Relaxed structures: NbGaF6

Films of NbGaF6 with (001) faces were cut to different thicknesses. Each has the bulk's composition, and bare surfaces. Indices refer to the conventional cell of the ordered crystal (Fm-3m). The in-plane lattice was held at the bulk's, and all atoms relaxed.

The (001) surface of NbGaF6 (Fm-3m), 4.5 Å film, relaxed in PBEsol (Quantum ESPRESSO):
8
Lattice="6.346 0 0 0 6.346 0 0 0 16.8115" pbc="T T F"
F 0 0 6.529
Nb 0 0 8.406
F 1.362 1.362 8.406
F 4.984 1.362 8.406
Ga 3.173 3.173 8.406
F 1.362 4.984 8.406
F 4.984 4.984 8.406
F 0 0 10.282

The (001) surface of NbGaF6 (Fm-3m), 9.0 Å film, relaxed in PBEsol (Quantum ESPRESSO):
16
Lattice="6.346 0 0 0 6.346 0 0 0 21.2867" pbc="T T F"
F 0 0 6.862
Ga 3.173 3.173 8.418
Nb 0 0 8.721
F 1.346 1.346 8.789
F 4.999 1.346 8.789
F 1.346 4.999 8.789
F 4.999 4.999 8.789
F 3.173 3.173 10.601
F 0 0 10.686
F 1.827 1.827 12.498
F 4.519 1.827 12.498
F 1.827 4.519 12.498
F 4.519 4.519 12.498
Nb 3.173 3.173 12.566
Ga 0 0 12.868
F 3.173 3.173 14.425

The (001) surface of NbGaF6 (Fm-3m), 13.4 Å film, relaxed in PBEsol (Quantum ESPRESSO):
24
Lattice="6.346 0 0 0 6.346 0 0 0 25.7619" pbc="T T F"
F 0 0 6.617
Nb 0 0 8.483
F 1.352 1.352 8.535
F 4.994 1.352 8.535
Ga 3.173 3.173 8.523
F 1.352 4.994 8.535
F 4.994 4.994 8.535
F 0 0 10.405
F 3.173 3.173 10.961
Ga 0 0 12.881
F 1.831 1.831 12.881
F 4.515 1.831 12.881
Nb 3.173 3.173 12.881
F 1.831 4.515 12.881
F 4.515 4.515 12.881
F 3.173 3.173 14.8
F 0 0 15.357
F 1.352 1.352 17.227
F 4.994 1.352 17.227
Ga 3.173 3.173 17.239
F 1.352 4.994 17.227
F 4.994 4.994 17.227
Nb 0 0 17.279
F 0 0 19.144
